Relaxed point defects in Sc2Zn3Ga3 (Pmmm)

Each is one defect in a periodic cell, named by the atoms that it adds and removes. Nearby atoms may have rearranged, and its site needn't be the most stable one. Unless it was free, the lattice is the bulk crystal's, which may come from another functional.

One interstitial N atom (Ga24NSc16Zn24), relaxed in r2SCAN with the lattice free:
65
Lattice="8.0699 0 8.0074 0 8.2017 -8.0074 -16.1399 16.4034 -16.0148" pbc="T T T"
Ga -14.112 20.51 -20.015
Sc -12.092 20.503 -18.032
Zn -14.117 18.458 -17.945
Zn -10.182 18.458 -17.915
Zn -10.094 22.578 -17.95
Ga -14.111 16.401 -16.006
Zn -12.071 18.458 -15.997
Ga -10.094 20.574 -15.998
Zn -8.059 22.58 -15.99
Zn -8.059 18.458 -15.915
Zn -10.094 18.458 -14.093
Sc -12.093 16.394 -13.985
Sc -8.059 16.422 -14
Sc -8.059 20.494 -14
Ga -10.094 12.352 -12.02
Ga -6.024 12.352 -12.02
Ga -12.094 14.357 -12.004
Ga -8.059 14.389 -12.027
Ga -10.075 16.407 -12.008
Ga -6.042 16.407 -12.008
Ga -8.059 18.458 -12
Sc -8.059 12.323 -10.029
Sc -4.026 12.302 -10.025
Sc -8.059 16.407 -10.02
Sc -4.022 16.413 -10.025
Zn -5.936 10.257 -9.908
Zn -2.001 10.257 -9.938
Zn -2.024 14.339 -9.942
Zn -6.024 14.376 -9.942
Ga -2.006 8.199 -7.999
Zn -4.046 10.257 -7.99
Zn 0.011 10.257 -7.992
Ga -2.006 12.314 -7.999
Ga -6.023 12.372 -7.99
Zn 0.011 14.336 -7.983
Zn -4.024 14.357 -8.003
Ga -2.024 16.343 -7.99
Zn -6.024 10.257 -6.086
Zn -2.031 10.257 -6.082
Zn -6.044 14.362 -6.059
Zn -2.003 14.353 -6.059
Sc -4.024 8.193 -5.977
Sc 0.011 8.214 -5.964
Sc -4.024 12.321 -5.977
Sc 0.011 12.3 -5.964
Ga 0.011 10.257 -4.095
Ga -2.005 4.106 -4
Ga 0.011 6.124 -4.02
Ga -4.024 6.156 -3.996
Ga -2.024 8.161 -4.012
Ga 2.046 8.161 -4.012
Ga -3.98 10.257 -4.011
Ga 4.002 10.257 -4.011
Sc 0.011 4.107 -2.013
Sc 0.011 8.19 -2.021
Sc 4.044 8.212 -2.017
N 0.011 10.257 -2.032
Zn 2.046 6.137 -1.935
Ga 2.029 4.113 0.009
Zn 4.046 6.156 0.005
Ga 2.046 8.141 0.017
Zn 2.054 2.055 1.925
Zn 2.026 6.151 1.948
Zn 6.067 6.16 1.948
Sc 4.047 4.119 2.03
